Relaxed structures from a DFT study of a Si dangling bond (backed by three Si, a model of the Pb1 centre) near the interface of SiO2 on Si(001)

They can include metastable forms and reference structures, such as a clean host or a free molecule. Learned potentials proposed many of the starting structures, and made any amorphous part.

A reaction's end (H7O86Si166, net moment 1 μB), relaxed in r2SCAN:
259
Lattice="12.1738 0 0 0 12.1738 0 -0.3008 0.1299 29.8115" pbc="T T T"
O 0.977 8.326 0
O 5.985 6.063 0.1
Si 9.427 11.277 0.124
O 3.804 1.428 0.228
Si 2.469 8.959 0.395
Si 2.261 0.933 0.548
O 10.484 10.112 0.477
Si 4.493 5.551 0.636
Si 11.741 7.676 0.636
Si 5.296 1.934 0.702
Si 11.921 3.917 0.737
Si 7.472 6.611 0.671
Si 7.217 10.586 0.716
Si 9.573 3.304 0.904
O 9.959 0.35 0.994
Si 2.337 10.987 1.683
Si 3.533 7.348 1.815
Si 6.124 0.084 1.919
Si 7.221 8.58 1.933
Si 10.935 9.436 1.927
Si 1.122 2.442 1.957
Si 8.428 4.978 2.05
Si 12.119 5.873 1.99
Si 4.837 3.744 2.08
Si 9.688 1.41 2.219
Si 4.189 11.562 3.147
Si 5.337 8.015 3.239
Si 0.535 10.421 3.173
Si 2.932 3.146 3.319
Si 1.784 6.649 3.26
Si 9.059 9.101 3.326
Si 7.825 0.693 3.425
Si 6.658 4.292 3.42
Si 10.265 5.565 3.396
Si 11.596 1.796 3.465
Si 3.561 1.225 4.564
Si 6.008 6.189 4.646
Si 1.144 8.554 4.551
Si 4.767 9.809 4.631
Si 10.891 3.691 4.706
Si 2.38 4.925 4.726
Si 8.453 10.967 4.666
Si -0.035 12.115 4.728
Si 7.226 2.486 4.789
Si 9.673 7.354 4.767
Si 1.795 0.615 6.022
Si 5.349 1.839 6.021
Si 4.216 5.537 6.043
Si 11.541 7.979 6.028
Si 2.947 9.162 5.979
Si 6.609 10.375 6.014
Si 10.271 11.562 6.048
Si 9.079 3.081 6.087
Si 0.537 4.316 6.055
Si 7.817 6.746 6.062
Si 9.681 1.234 7.402
Si 1.156 2.461 7.372
Si 4.791 3.682 7.383
Si 8.44 4.912 7.419
Si -0.059 6.143 7.401
Si 3.58 7.36 7.385
Si 7.217 8.567 7.414
Si 10.89 9.764 7.424
Si 2.37 10.972 7.386
Si 5.997 12.2 7.382
Si 7.833 0.644 8.739
Si 11.506 1.863 8.748
Si 2.97 3.084 8.744
Si 6.611 4.279 8.763
Si 10.281 5.529 8.755
Si 1.766 6.733 8.756
Si 5.401 7.945 8.773
Si 9.054 9.151 8.778
Si 0.542 10.401 8.763
Si 4.184 11.579 8.753
Si -0.065 0.059 10.123
Si 3.572 1.252 10.097
Si 7.242 2.464 10.119
Si 10.906 3.698 10.111
Si 2.383 4.904 10.118
Si 5.996 6.099 10.139
Si 9.646 7.311 10.142
Si 1.132 8.555 10.1
Si 4.794 9.771 10.124
Si 8.443 11.003 10.107
Si 1.755 0.667 11.489
Si 5.4 1.851 11.453
Si 9.07 3.108 11.472
Si 0.576 4.282 11.478
Si 4.178 5.501 11.527
Si 7.823 6.684 11.515
Si 11.487 7.932 11.465
Si 2.956 9.143 11.451
Si 6.618 10.401 11.47
Si 10.267 11.632 11.462
Si 9.686 1.303 12.829
Si -0.027 6.106 12.818
Si 7.194 8.553 12.798
Si 10.837 9.772 12.776
Si 2.339 10.966 12.777
Si 6.002 12.228 12.837
Si 1.193 2.489 12.899
Si 4.814 3.643 12.857
Si 8.452 4.87 12.926
Si 3.538 7.352 12.863
Si 8.996 9.202 14.13
Si 0.505 10.329 14.098
Si 4.146 11.557 14.142
Si 7.835 0.752 14.17
Si 11.502 1.908 14.219
Si 10.362 5.516 14.195
Si 5.379 7.984 14.177
Si 3.056 3.016 14.295
Si 6.584 4.23 14.288
Si 1.742 6.7 14.261
Si 9.726 7.406 15.448
Si 8.374 11.07 15.448
Si -0.096 12.158 15.426
Si 5.98 6.167 15.501
Si 3.594 1.106 15.638
Si 10.929 3.716 15.646
Si 2.509 4.894 15.613
Si 1.055 8.55 15.57
Si 4.779 9.787 15.564
Si 7.157 2.397 15.757
Si 7.947 6.594 16.663
Si 10.285 11.444 16.733
Si 1.776 0.109 16.818
Si 2.833 9.36 16.832
Si 6.446 10.931 16.793
Si 8.895 3.557 16.898
Si 0.686 4.328 16.939
Si 11.255 8.468 16.902
Si 5.544 1.055 17.007
Si 4.309 5.576 17.03
O 8.298 5.068 17.145
O 10.739 9.964 17.271
O 2.326 10.829 17.337
O 0.407 5.788 17.607
H 4.801 4.353 17.735
H 10.041 0.16 17.9
O 7.847 7.627 17.922
O 1.256 0.77 18.214
O 1.037 3.359 18.209
O 3.067 8.429 18.177
O 6.891 10.163 18.19
O 9.239 3.106 18.438
O 11.353 7.85 18.413
Si 4.141 7.305 18.667
Si 7.029 8.678 18.828
Si 11.718 6.348 18.852
O 10.378 5.472 18.995
O 5.535 8.08 18.977
Si 1.579 2.098 19.06
Si 4.608 1.356 19.204
O 3.191 2.192 19.246
Si 9.671 4.155 19.606
O 4.34 12.025 19.797
O 3.709 6.722 20.145
O 5.614 2.155 20.195
O 0.429 6.324 20.184
O 7.833 8.808 20.22
O 8.396 4.651 20.438
O 0.783 1.984 20.466
O 10.758 3.424 20.515
H 2.143 11.004 20.568
O 6.058 5.721 20.804
Si 3.468 11.397 21.04
O 10.582 0.873 21.135
O 7.994 1.475 21.058
H 2.403 7.951 21.118
O 8.713 11.146 21.117
Si 11.529 2.197 21.195
Si 4.697 6.363 21.403
Si 6.55 2.037 21.508
Si 7.264 4.931 21.531
Si 8.124 9.7 21.538
Si 9.099 0.444 21.639
Si 0.539 6.917 21.68
O 4.214 10.113 21.684
O 1.727 8.003 21.803
O 6.734 3.521 22.129
O 11.32 7.63 22.066
O 3.34 0.372 22.179
O 5.062 7.71 22.205
O 3.991 5.255 22.34
O 6.728 9.827 22.329
O 9.206 9.039 22.519
O 5.86 1.075 22.626
O 0.762 5.638 22.647
Si 5.237 9.269 22.594
O 11.757 2.635 22.736
O 7.771 5.85 22.766
Si 4.332 1.141 23.192
O 3.904 2.693 23.169
O 9.96 4.574 23.208
Si 10.393 8.231 23.229
O 8.997 0.537 23.255
Si 3.869 4.237 23.593
Si 10.976 3.499 23.862
Si 8.946 5.654 23.864
O 9.729 7.04 24.115
Si 1.056 5.278 24.186
O 11.289 9.142 24.231
O 4.98 9.44 24.192
O 2.446 4.487 24.305
O 11.257 0.233 24.462
Si 9.808 0.929 24.587
O 4.231 0.443 24.657
O 5.035 4.519 24.689
O 10.056 2.517 24.753
O -0.107 4.294 24.752
O 1.661 12.045 24.896
O 1.099 6.643 25.033
O 4.813 7.063 25.136
O 8.372 5.113 25.264
Si 5.434 8.521 25.453
O 7.061 8.514 25.608
Si 0.202 12.167 25.587
Si 3.051 12.265 25.71
Si 11.18 9.38 25.838
O 9.023 0.426 25.883
Si 4.941 5.63 25.866
O 9.586 9.45 26.102
O -0.227 10.751 26.287
Si 1.094 7.345 26.485
O 2.266 8.456 26.506
O 0.303 1.314 26.565
O 11.855 8.135 26.647
Si 8.074 9.269 26.633
O 3.215 10.955 26.631
O 2.901 1.357 26.723
Si 7.743 5.073 26.745
O 3.663 5.271 26.769
O 6.275 5.747 26.761
O 4.811 8.996 26.876
O 7.447 10.746 26.876
O 7.452 3.55 27.182
Si 3.298 9.463 27.231
Si 8.282 12.094 27.205
Si 1.556 1.909 27.453
O 1.766 3.528 27.612
O 1.35 6.173 27.596
O 7.291 1.043 27.784
Si 2.47 4.995 27.814
O 8.738 5.862 27.759
O 8.182 8.453 28.02
Si 7.288 2.527 28.413
O 9.355 11.741 28.362
H 4.619 12.095 28.429
H 5.23 11.675 28.485
Si 8.748 7.138 28.792
O 3.002 9.407 28.824
O 1.274 1.197 28.884
H -0.149 4.282 29.139
O 5.889 2.623 29.242
O 3.159 5.15 29.277
O 10.275 7.415 29.328
O 8.559 2.825 29.358

A reaction's end (H7O86Si166, net moment 1 μB), relaxed in HSE06:
259
Lattice="12.1738 0 0 0 12.1738 0 -0.3008 0.1299 29.8115" pbc="T T T"
O 0.972 8.33 0.034
O 5.987 6.076 0.13
Si 9.434 11.29 0.149
O 3.812 1.414 0.267
Si 2.465 8.962 0.412
O 10.497 10.139 0.515
Si 2.267 0.933 0.576
Si 4.495 5.559 0.647
Si 5.303 1.929 0.725
Si 7.472 6.62 0.695
Si 11.734 7.685 0.661
Si 11.919 3.922 0.774
Si 7.229 10.592 0.751
Si 9.573 3.317 0.94
O 9.946 0.376 1.004
Si 2.338 10.987 1.706
Si 3.531 7.351 1.83
Si 6.125 0.085 1.948
Si 1.124 2.444 1.982
Si 12.115 5.882 2.015
Si 7.222 8.584 1.96
Si 10.937 9.443 1.953
Si 4.837 3.749 2.088
Si 8.427 4.99 2.077
Si 9.685 1.418 2.241
Si 0.54 10.42 3.196
Si 4.189 11.561 3.165
Si 2.935 3.15 3.333
Si 1.784 6.653 3.276
Si 5.333 8.018 3.254
Si 9.06 9.104 3.348
Si 7.825 0.695 3.447
Si 6.654 4.296 3.434
Si 10.265 5.572 3.418
Si 11.597 1.794 3.481
Si 3.562 1.227 4.573
Si 1.147 8.555 4.566
Si 4.766 9.81 4.647
Si 10.891 3.692 4.715
Si 2.381 4.928 4.737
Si 6.005 6.192 4.657
Si 8.453 10.968 4.682
Si -0.036 12.115 4.744
Si 7.224 2.49 4.802
Si 9.674 7.359 4.786
Si 1.796 0.617 6.029
Si 5.348 1.84 6.028
Si 11.543 7.981 6.04
Si 2.947 9.162 5.991
Si 6.608 10.375 6.024
Si 9.079 3.084 6.094
Si 0.537 4.318 6.06
Si 4.216 5.539 6.052
Si 7.814 6.748 6.071
Si 10.27 11.562 6.059
Si 9.679 1.236 7.405
Si 1.155 2.463 7.375
Si 4.789 3.682 7.386
Si 8.439 4.914 7.422
Si -0.059 6.143 7.405
Si 3.58 7.36 7.391
Si 7.216 8.567 7.42
Si 10.89 9.765 7.431
Si 2.369 10.974 7.391
Si 5.996 12.202 7.386
Si 7.832 0.645 8.738
Si 11.504 1.865 8.746
Si 2.968 3.085 8.743
Si 6.61 4.279 8.761
Si 10.28 5.53 8.754
Si 1.765 6.733 8.757
Si 5.4 7.945 8.775
Si 9.053 9.151 8.779
Si 0.541 10.404 8.764
Si 4.182 11.581 8.753
Si -0.068 0.063 10.119
Si 3.57 1.253 10.093
Si 7.24 2.465 10.114
Si 10.905 3.699 10.106
Si 2.381 4.903 10.113
Si 5.994 6.098 10.134
Si 9.644 7.31 10.138
Si 1.13 8.556 10.094
Si 4.792 9.773 10.119
Si 8.442 11.005 10.101
Si 5.398 1.852 11.444
Si 2.954 9.143 11.44
Si 1.752 0.669 11.48
Si 9.069 3.108 11.463
Si 0.574 4.281 11.469
Si 4.176 5.499 11.518
Si 7.822 6.681 11.507
Si 11.485 7.932 11.456
Si 6.617 10.404 11.46
Si 10.265 11.634 11.453
Si 6.002 0.057 12.823
Si 9.684 1.304 12.818
Si 4.81 3.642 12.846
Si -0.029 6.106 12.803
Si 3.535 7.351 12.847
Si 7.192 8.554 12.779
Si 10.836 9.773 12.76
Si 2.336 10.967 12.761
Si 1.191 2.489 12.889
Si 8.449 4.866 12.915
Si 8.993 9.206 14.106
Si 0.504 10.327 14.08
Si 4.144 11.559 14.118
Si 7.832 0.755 14.156
Si 11.499 1.906 14.205
Si 10.36 5.513 14.176
Si 1.74 6.699 14.241
Si 5.377 7.983 14.153
Si 3.053 3.017 14.283
Si 6.58 4.227 14.274
Si 9.722 7.408 15.416
Si 8.374 11.071 15.426
Si -0.098 12.153 15.406
Si 5.977 6.168 15.477
Si 1.056 8.547 15.546
Si 4.776 9.79 15.53
Si 3.591 1.102 15.616
Si 10.925 3.716 15.628
Si 2.504 4.897 15.596
Si 7.147 2.395 15.743
Si 7.945 6.6 16.632
Si 10.287 11.434 16.711
Si 1.777 0.1 16.794
Si 2.839 9.355 16.803
Si 6.441 10.931 16.758
Si 8.887 3.563 16.875
Si 0.684 4.32 16.922
Si 11.254 8.458 16.869
Si 5.534 1.044 16.989
Si 4.309 5.575 17.003
O 8.296 5.074 17.105
O 10.743 9.953 17.235
O 2.33 10.822 17.304
O 0.402 5.768 17.608
H 4.798 4.349 17.7
H 10.045 0.14 17.884
O 7.849 7.636 17.887
O 3.085 8.422 18.139
O 1.263 0.756 18.19
O 1.05 3.335 18.171
O 6.878 10.159 18.152
O 9.216 3.115 18.416
O 11.343 7.836 18.375
Si 4.153 7.3 18.641
Si 11.703 6.342 18.836
Si 7.031 8.681 18.796
O 5.546 8.069 18.949
Si 1.58 2.083 19.036
O 10.367 5.466 18.985
Si 4.599 1.33 19.198
O 3.19 2.175 19.232
Si 9.66 4.151 19.589
O 4.315 12.011 19.804
O 3.724 6.721 20.12
O 5.62 2.114 20.181
O 0.398 6.335 20.175
O 7.836 8.826 20.184
O 0.77 1.973 20.434
O 8.399 4.645 20.439
O 10.747 3.403 20.481
H 2.127 10.997 20.602
O 6.073 5.734 20.803
O 10.577 0.866 21.136
O 7.989 1.458 21.084
H 2.401 7.937 21.075
O 8.713 11.142 21.13
Si 3.456 11.393 21.06
Si 11.523 2.189 21.172
Si 4.701 6.362 21.384
Si 6.541 2.021 21.505
Si 7.264 4.922 21.527
Si 8.118 9.692 21.52
Si 9.101 0.434 21.655
Si 0.53 6.946 21.659
O 1.714 8.035 21.739
O 4.208 10.117 21.706
O 6.715 3.512 22.1
O 11.323 7.661 22.063
O 3.337 0.37 22.195
O 5.038 7.705 22.201
O 3.998 5.242 22.306
O 6.72 9.803 22.305
O 9.189 9.021 22.5
O 5.847 1.081 22.636
O 0.772 5.68 22.634
Si 5.233 9.258 22.596
O 11.757 2.641 22.706
O 7.765 5.815 22.779
Si 4.323 1.146 23.204
O 3.894 2.695 23.175
O 9.963 4.568 23.208
Si 10.379 8.233 23.222
O 9.018 0.527 23.27
Si 3.872 4.244 23.573
Si 10.99 3.498 23.843
Si 8.948 5.64 23.868
O 9.723 7.033 24.094
Si 1.065 5.298 24.165
O 11.256 9.146 24.235
O 4.999 9.425 24.196
O 2.453 4.513 24.277
O 11.272 0.237 24.485
Si 9.824 0.931 24.6
O 4.222 0.456 24.672
O 10.082 2.517 24.744
O -0.089 4.3 24.718
O 5.036 4.535 24.664
O 1.664 12.038 24.927
O 1.11 6.649 25.03
O 4.81 7.066 25.166
O 8.397 5.112 25.282
Si 5.434 8.523 25.472
O 7.056 8.524 25.645
Si 0.206 12.159 25.614
Si 3.053 12.271 25.733
Si 11.173 9.371 25.844
O 9.042 0.443 25.903
Si 4.944 5.62 25.862
O 9.587 9.433 26.131
O -0.234 10.739 26.294
Si 1.104 7.346 26.481
O 2.261 8.47 26.516
O 0.311 1.296 26.601
O 11.861 8.126 26.638
O 2.902 1.362 26.744
O 6.281 5.729 26.748
Si 8.074 9.277 26.661
O 3.222 10.967 26.659
Si 7.754 5.075 26.755
O 3.678 5.232 26.768
O 4.801 9.005 26.885
O 7.467 10.762 26.887
O 7.469 3.559 27.211
Si 3.291 9.471 27.247
Si 8.301 12.106 27.222
Si 1.561 1.907 27.479
O 1.767 3.526 27.635
O 1.374 6.171 27.583
O 7.318 1.057 27.804
Si 2.484 4.99 27.817
O 8.728 5.884 27.771
O 8.174 8.469 28.052
Si 7.301 2.537 28.44
O 9.36 11.742 28.386
H 4.662 12.078 28.447
H 5.259 11.646 28.55
Si 8.743 7.15 28.812
O 2.99 9.406 28.838
O 1.287 1.205 28.913
H -0.156 4.282 29.176
O 5.902 2.611 29.268
O 3.173 5.168 29.276
O 8.56 2.851 29.392
O 10.265 7.425 29.357

A reaction's end (H7O86Si166, net moment 1 μB), relaxed in HSE06:
259
Lattice="12.1738 0 0 0 12.1738 0 -0.3008 0.1299 29.8115" pbc="T T T"
O 0.973 8.334 0.035
O 5.987 6.086 0.135
Si 9.385 11.265 0.136
O 3.805 1.424 0.269
Si 2.467 8.961 0.419
O 10.455 10.125 0.519
Si 2.263 0.935 0.574
Si 4.497 5.562 0.65
Si 5.304 1.925 0.718
Si 7.474 6.627 0.7
Si 11.732 7.689 0.659
Si 7.151 10.559 0.668
Si 11.914 3.919 0.773
Si 9.57 3.304 0.935
O 9.875 0.34 1.019
Si 2.335 10.989 1.705
Si 3.529 7.349 1.836
Si 6.122 0.076 1.937
Si 1.118 2.441 1.981
Si 12.11 5.882 2.01
Si 7.224 8.59 1.972
Si 10.926 9.443 1.953
Si 4.836 3.745 2.083
Si 8.424 4.983 2.069
Si 9.665 1.407 2.242
Si 0.533 10.421 3.191
Si 4.185 11.562 3.163
Si 2.932 3.148 3.329
Si 1.779 6.65 3.276
Si 5.333 8.014 3.259
Si 7.809 0.691 3.45
Si 6.65 4.294 3.431
Si 10.26 5.567 3.413
Si 9.058 9.097 3.36
Si 11.587 1.785 3.471
Si 3.556 1.226 4.572
Si 1.139 8.553 4.562
Si 4.761 9.809 4.646
Si 10.884 3.684 4.708
Si 2.375 4.923 4.735
Si 5.999 6.187 4.659
Si 8.45 10.967 4.686
Si -0.04 12.113 4.742
Si 7.211 2.487 4.801
Si 9.666 7.351 4.787
Si 1.79 0.616 6.028
Si 5.338 1.839 6.031
Si 11.537 7.977 6.038
Si 2.94 9.161 5.988
Si 6.603 10.373 6.024
Si 9.071 3.078 6.088
Si 0.53 4.311 6.056
Si 4.209 5.535 6.052
Si 7.807 6.743 6.073
Si 10.268 11.562 6.061
Si 9.675 1.235 7.406
Si 1.15 2.46 7.374
Si 4.782 3.68 7.389
Si 8.434 4.908 7.421
Si -0.065 6.139 7.401
Si 3.574 7.359 7.389
Si 7.211 8.565 7.42
Si 10.885 9.761 7.43
Si 2.364 10.972 7.389
Si 5.991 12.2 7.386
Si 7.827 0.643 8.738
Si 11.5 1.863 8.746
Si 2.962 3.083 8.744
Si 6.605 4.276 8.762
Si 10.276 5.526 8.752
Si 1.759 6.73 8.754
Si 5.394 7.943 8.775
Si 9.048 9.149 8.779
Si 0.536 10.401 8.764
Si 4.177 11.578 8.753
Si -0.072 0.06 10.118
Si 3.565 1.25 10.093
Si 7.236 2.463 10.115
Si 10.901 3.697 10.107
Si 2.376 4.902 10.113
Si 5.99 6.096 10.134
Si 9.64 7.307 10.136
Si 1.126 8.553 10.093
Si 4.788 9.771 10.118
Si 8.438 11.003 10.101
Si 5.394 1.85 11.444
Si 2.95 9.141 11.44
Si 1.748 0.667 11.48
Si 9.065 3.107 11.463
Si 0.57 4.279 11.47
Si 4.173 5.498 11.518
Si 7.818 6.679 11.506
Si 11.481 7.929 11.455
Si 6.613 10.402 11.459
Si 10.261 11.632 11.454
Si 5.999 0.055 12.823
Si 9.681 1.302 12.818
Si 4.807 3.641 12.846
Si -0.032 6.104 12.803
Si 3.532 7.35 12.847
Si 7.189 8.552 12.778
Si 10.833 9.771 12.76
Si 2.332 10.965 12.761
Si 1.188 2.488 12.889
Si 8.446 4.865 12.915
Si 8.99 9.204 14.106
Si 0.501 10.326 14.08
Si 4.141 11.558 14.118
Si 7.829 0.754 14.156
Si 11.497 1.905 14.206
Si 10.357 5.512 14.177
Si 1.738 6.698 14.24
Si 5.375 7.982 14.153
Si 3.051 3.016 14.283
Si 6.577 4.226 14.274
Si 9.72 7.406 15.416
Si 8.372 11.07 15.425
Si -0.099 12.153 15.408
Si 5.976 6.168 15.477
Si 1.055 8.546 15.547
Si 4.774 9.788 15.53
Si 3.59 1.1 15.616
Si 10.924 3.715 15.629
Si 2.503 4.897 15.595
Si 7.145 2.393 15.744
Si 7.944 6.599 16.634
Si 10.284 11.433 16.71
Si 1.777 0.099 16.794
Si 2.837 9.354 16.804
Si 6.44 10.93 16.757
Si 8.886 3.562 16.876
Si 0.684 4.32 16.922
Si 11.253 8.458 16.869
Si 5.533 1.042 16.991
Si 4.308 5.575 17.003
O 8.293 5.073 17.106
O 10.739 9.953 17.235
O 2.329 10.82 17.304
O 0.401 5.767 17.607
H 4.797 4.348 17.7
H 10.041 0.139 17.883
O 7.849 7.635 17.89
O 3.085 8.421 18.14
O 1.266 0.757 18.191
O 1.053 3.336 18.17
O 6.879 10.16 18.151
O 9.215 3.115 18.417
O 11.342 7.836 18.374
Si 4.154 7.301 18.642
Si 11.703 6.343 18.835
Si 7.032 8.682 18.797
O 5.547 8.071 18.95
Si 1.585 2.085 19.035
O 10.366 5.467 18.982
Si 4.602 1.328 19.202
O 3.195 2.177 19.233
Si 9.662 4.151 19.589
O 4.313 12.012 19.813
O 3.727 6.721 20.122
O 5.626 2.11 20.185
O 0.398 6.335 20.174
O 7.837 8.832 20.184
O 0.778 1.976 20.435
O 8.404 4.643 20.443
O 10.754 3.405 20.477
H 2.126 11.001 20.614
O 6.079 5.736 20.802
O 10.585 0.871 21.138
O 7.996 1.463 21.092
H 2.405 7.948 21.069
O 8.717 11.147 21.133
Si 3.458 11.392 21.069
Si 11.531 2.194 21.172
Si 4.707 6.361 21.384
Si 6.545 2.022 21.51
Si 7.268 4.923 21.528
Si 8.12 9.697 21.52
Si 9.11 0.438 21.659
Si 0.533 6.955 21.653
O 1.71 8.053 21.724
O 4.209 10.111 21.706
O 6.715 3.515 22.102
O 11.323 7.665 22.059
O 3.345 0.362 22.212
O 5.044 7.703 22.203
O 4.006 5.239 22.304
O 6.721 9.807 22.306
O 9.191 9.025 22.501
O 5.854 1.083 22.643
O 0.787 5.696 22.633
Si 5.236 9.257 22.597
O 11.769 2.654 22.703
O 7.769 5.817 22.78
Si 4.331 1.145 23.215
O 3.897 2.693 23.177
O 9.969 4.574 23.206
Si 10.383 8.238 23.22
O 9.035 0.529 23.274
Si 3.878 4.243 23.571
Si 11.002 3.51 23.841
Si 8.953 5.645 23.867
O 9.728 7.037 24.092
Si 1.078 5.313 24.163
O 11.264 9.15 24.231
O 5.002 9.423 24.198
O 2.461 4.518 24.275
O 11.297 0.245 24.481
Si 9.848 0.938 24.599
O 4.236 0.464 24.688
O 10.101 2.524 24.743
O -0.081 4.32 24.714
O 5.043 4.532 24.662
O 1.136 6.664 25.028
O 1.688 12.014 24.961
O 4.807 7.061 25.163
O 8.404 5.115 25.282
Si 5.437 8.515 25.47
O 7.059 8.51 25.639
Si 0.22 12.159 25.622
Si 11.178 9.373 25.84
Si 3.076 12.281 25.76
O 9.068 0.455 25.905
Si 4.947 5.616 25.86
O 9.591 9.421 26.122
O -0.24 10.743 26.298
Si 1.12 7.364 26.478
O 2.264 8.505 26.515
O 0.318 1.303 26.598
O 11.87 8.13 26.633
Si 8.077 9.275 26.647
O 2.909 1.385 26.748
O 6.283 5.731 26.745
O 3.279 10.995 26.709
Si 7.758 5.08 26.754
O 3.684 5.225 26.767
O 7.472 10.766 26.84
O 4.81 8.995 26.887
O 7.475 3.563 27.21
Si 8.299 12.107 27.203
Si 3.31 9.48 27.26
Si 1.562 1.92 27.481
O 1.76 3.54 27.639
O 1.392 6.192 27.581
O 7.308 1.054 27.784
Si 2.489 4.999 27.817
O 8.726 5.894 27.77
O 8.173 8.483 28.05
Si 7.301 2.532 28.431
O 9.34 11.73 28.38
H 4.933 12.093 28.565
Si 8.741 7.162 28.811
O 3.004 9.399 28.849
O 1.284 1.212 28.911
H -0.162 4.278 29.174
H 6.077 10.434 29.237
O 5.905 2.61 29.263
O 3.177 5.175 29.275
O 8.563 2.835 29.383
O 10.266 7.432 29.352
